Relaxed structures from a DFT study of As on Si's site next to interstitial N in Si (Fd-3m)

They can include metastable forms, forms that only their symmetry keeps from distorting, and reference structures, such as a clean host or a free molecule. Many lattices were held, and may come from another functional. Learned potentials proposed many of the starting structures, and made any amorphous part.

A supercell with the defect (1 As, 1 N and 63 Si atoms), relaxed in r2SCAN:
65
Lattice="10.8884 0 0 0 0 10.8885 0 -10.8885 0" pbc="T T T"
Si 0.688 -10.191 0.669
Si 3.385 -7.482 0.661
Si 8.835 -7.487 0.679
Si 0.68 -4.748 0.68
Si 6.113 -4.746 0.663
Si 8.827 -2.022 0.658
Si 6.196 -10.15 0.838
Si 3.334 -2.111 0.85
Si 10.221 -8.836 2.032
Si 2.028 -6.137 2.032
Si 7.474 -6.114 2.022
Si 10.193 -3.385 2.019
Si 4.739 -8.816 2.073
Si 4.773 -3.454 2.103
Si 2.004 -0.667 2.092
Si 7.54 -0.689 2.106
Si 3.399 -10.209 3.428
Si 8.898 -10.204 3.431
Si 0.685 -7.495 3.414
Si 6.11 -7.466 3.397
Si 3.394 -4.816 3.424
Si 8.854 -4.771 3.38
Si 6.139 -2.058 3.422
Si 0.646 -2.032 3.406
Si 7.499 -8.829 4.73
Si 2.026 -3.413 4.729
Si 2.041 -8.852 4.789
Si 4.748 -6.177 4.777
Si 10.21 -6.123 4.759
Si 7.511 -3.423 4.757
Si 4.779 -0.684 4.764
Si 10.255 -0.665 4.788
Si 6.169 -10.203 6.09
Si 8.852 -7.49 6.121
Si 0.688 -4.773 6.125
Si 6.15 -4.842 6.068
Si 3.403 -2.082 6.082
Si 8.917 -2.067 6.077
Si 0.717 -10.217 6.179
Si 3.399 -7.524 6.172
Si 4.779 -3.5 7.362
Si 7.591 -0.688 7.374
Si 4.807 -8.868 7.491
Si 10.205 -8.841 7.498
Si 2.042 -6.123 7.502
Si 7.495 -6.138 7.491
Si 10.226 -3.41 7.491
Si 2.085 -0.731 7.49
Si 6.145 -2.062 8.558
Si 3.741 -10.538 8.751
Si 8.844 -10.223 8.839
Si 3.422 -4.753 8.836
Si 8.783 -4.7 8.845
Si 6.133 -7.5 8.855
Si 0.579 -7.39 8.858
Si 0.699 -2.05 8.856
N 4.978 -0.922 9.076
As 2.045 -8.838 10.066
Si 7.481 -8.867 10.214
Si 4.764 -6.128 10.192
Si 10.137 -6.048 10.224
Si 2.068 -3.393 10.218
Si 7.391 -3.306 10.159
Si 10.223 -0.672 10.193
Si 4.548 -0.476 10.687

A supercell with the defect (1 As, 1 N and 63 Si atoms), relaxed in HSE06:
65
Lattice="10.8884 0 0 0 0 10.8885 0 -10.8885 0" pbc="T T T"
Si 0.69 -10.186 0.667
Si 3.38 -7.484 0.659
Si 8.835 -7.486 0.68
Si 0.679 -4.747 0.681
Si 6.112 -4.746 0.663
Si 8.827 -2.022 0.658
Si 6.195 -10.148 0.838
Si 3.332 -2.11 0.85
Si 10.222 -8.835 2.032
Si 2.028 -6.136 2.032
Si 7.474 -6.113 2.022
Si 10.193 -3.383 2.02
Si 4.738 -8.815 2.072
Si 4.772 -3.453 2.103
Si 2.003 -0.665 2.091
Si 7.54 -0.688 2.105
Si 3.399 -10.209 3.428
Si 8.898 -10.204 3.43
Si 0.685 -7.494 3.415
Si 6.11 -7.466 3.397
Si 3.394 -4.817 3.424
Si 8.854 -4.771 3.38
Si 6.139 -2.058 3.422
Si 0.646 -2.031 3.407
Si 7.499 -8.829 4.729
Si 2.026 -3.413 4.728
Si 2.042 -8.852 4.789
Si 4.747 -6.178 4.777
Si 10.211 -6.123 4.759
Si 7.511 -3.423 4.756
Si 4.779 -0.684 4.764
Si 10.256 -0.665 4.789
Si 6.169 -10.202 6.09
Si 8.852 -7.491 6.121
Si 0.688 -4.773 6.125
Si 6.15 -4.843 6.067
Si 3.403 -2.083 6.082
Si 8.917 -2.067 6.077
Si 0.716 -10.216 6.18
Si 3.398 -7.526 6.174
Si 4.779 -3.501 7.361
Si 7.591 -0.688 7.374
Si 4.808 -8.87 7.493
Si 10.206 -8.839 7.499
Si 2.041 -6.124 7.503
Si 7.495 -6.139 7.489
Si 10.226 -3.41 7.49
Si 2.084 -0.732 7.49
Si 6.145 -2.063 8.557
Si 3.748 -10.549 8.747
Si 8.844 -10.223 8.839
Si 3.421 -4.754 8.836
Si 8.782 -4.701 8.844
Si 6.133 -7.499 8.857
Si 0.579 -7.389 8.862
Si 0.697 -2.051 8.857
N 4.979 -0.929 9.079
As 2.045 -8.837 10.063
Si 7.482 -8.866 10.214
Si 4.762 -6.128 10.193
Si 10.136 -6.046 10.225
Si 2.068 -3.393 10.218
Si 7.393 -3.308 10.159
Si 10.224 -0.67 10.194
Si 4.547 -0.476 10.684

A supercell with the defect (1 As, 1 N and 63 Si atoms), relaxed in PBEsol:
65
Lattice="10.8884 0 0 0 0 10.8885 0 -10.8885 0" pbc="T T T"
Si 3.391 -7.495 0.649
Si 0.701 -10.195 0.663
Si 8.839 -7.491 0.677
Si 6.12 -4.751 0.663
Si 0.686 -4.749 0.681
Si 8.829 -2.026 0.654
Si 6.216 -10.148 0.847
Si 3.33 -2.127 0.862
Si 10.229 -8.84 2.024
Si 2.033 -6.148 2.022
Si 7.478 -6.119 2.022
Si 10.193 -3.387 2.017
Si 4.739 -8.821 2.068
Si 4.779 -3.465 2.107
Si 2.003 -0.672 2.097
Si 7.553 -0.698 2.113
Si 3.4 -10.212 3.427
Si 8.903 -10.2 3.432
Si 0.684 -7.495 3.41
Si 6.103 -7.464 3.394
Si 3.39 -4.822 3.423
Si 8.854 -4.771 3.379
Si 6.138 -2.059 3.423
Si 0.634 -2.029 3.409
Si 7.496 -8.825 4.724
Si 2.021 -3.411 4.722
Si 2.04 -8.853 4.785
Si 4.744 -6.177 4.78
Si 10.212 -6.122 4.757
Si 7.511 -3.422 4.756
Si 4.78 -0.683 4.765
Si 10.253 -0.658 4.798
Si 6.169 -10.2 6.091
Si 8.851 -7.489 6.115
Si 0.691 -4.774 6.124
Si 6.152 -4.842 6.068
Si 3.401 -2.081 6.079
Si 8.916 -2.069 6.08
Si 0.719 -10.214 6.184
Si 3.393 -7.524 6.172
Si 4.775 -3.499 7.36
Si 7.589 -0.686 7.377
Si 4.805 -8.862 7.488
Si 10.202 -8.837 7.496
Si 2.04 -6.125 7.504
Si 7.499 -6.137 7.49
Si 10.227 -3.413 7.491
Si 2.085 -0.73 7.491
Si 6.134 -2.055 8.563
Si 3.732 -10.524 8.753
Si 8.845 -10.223 8.839
Si 3.423 -4.753 8.835
Si 8.776 -4.692 8.847
Si 6.134 -7.496 8.852
Si 0.569 -7.386 8.858
Si 0.697 -2.05 8.855
N 4.964 -0.909 9.096
As 2.061 -8.856 10.038
Si 7.483 -8.865 10.209
Si 4.766 -6.127 10.191
Si 10.132 -6.039 10.227
Si 2.069 -3.394 10.215
Si 7.382 -3.298 10.158
Si 10.224 -0.671 10.194
Si 4.537 -0.464 10.722

A supercell with the defect (1 As, 1 N and 63 Si atoms), relaxed in RPBE:
65
Lattice="10.8884 0 0 0 0 10.8885 0 -10.8885 0" pbc="T T T"
Si 0.692 -10.196 0.668
Si 3.392 -7.488 0.656
Si 8.836 -7.489 0.678
Si 0.684 -4.749 0.679
Si 6.117 -4.747 0.663
Si 8.828 -2.026 0.655
Si 6.208 -10.147 0.846
Si 3.328 -2.122 0.86
Si 10.224 -8.837 2.027
Si 2.03 -6.144 2.026
Si 7.476 -6.116 2.021
Si 10.194 -3.386 2.018
Si 4.739 -8.818 2.073
Si 4.777 -3.46 2.106
Si 2.001 -0.669 2.097
Si 7.546 -0.696 2.109
Si 3.4 -10.21 3.428
Si 8.901 -10.203 3.43
Si 0.685 -7.495 3.412
Si 6.108 -7.464 3.396
Si 3.391 -4.82 3.423
Si 8.855 -4.771 3.379
Si 6.138 -2.058 3.424
Si 0.639 -2.032 3.409
Si 7.498 -8.827 4.726
Si 2.024 -3.412 4.725
Si 2.04 -8.852 4.787
Si 4.746 -6.177 4.778
Si 10.212 -6.122 4.757
Si 7.512 -3.423 4.756
Si 4.779 -0.683 4.766
Si 10.254 -0.66 4.793
Si 6.169 -10.199 6.091
Si 8.851 -7.49 6.116
Si 0.689 -4.772 6.124
Si 6.152 -4.843 6.066
Si 3.401 -2.081 6.081
Si 8.918 -2.068 6.078
Si 0.716 -10.214 6.181
Si 3.395 -7.521 6.171
Si 4.776 -3.501 7.36
Si 7.591 -0.685 7.375
Si 4.805 -8.862 7.489
Si 10.202 -8.838 7.496
Si 2.04 -6.122 7.502
Si 7.498 -6.138 7.489
Si 10.227 -3.412 7.491
Si 2.083 -0.729 7.49
Si 6.146 -2.064 8.56
Si 3.73 -10.523 8.755
Si 8.845 -10.222 8.839
Si 3.422 -4.753 8.835
Si 8.781 -4.698 8.845
Si 6.134 -7.496 8.854
Si 0.572 -7.386 8.854
Si 0.697 -2.05 8.855
N 4.971 -0.916 9.089
As 2.06 -8.856 10.044
Si 7.482 -8.866 10.212
Si 4.766 -6.126 10.192
Si 10.135 -6.045 10.226
Si 2.069 -3.394 10.216
Si 7.39 -3.306 10.158
Si 10.222 -0.673 10.194
Si 4.536 -0.464 10.713
